Relaxed crystal structures

Ti6Si2O (P-62m), relaxed in r2SCAN:
{"group": "P-62m", "cell": {"a": 6.965, "c": 3.04}, "sites": [["Ti", "3f", 0.2395, 0, 0], ["Ti", "3g", 0.5712, 0, 0.5], ["Si", "2c", "1/3", "2/3", 0], ["O", "1b", 0, 0, 0.5]]}
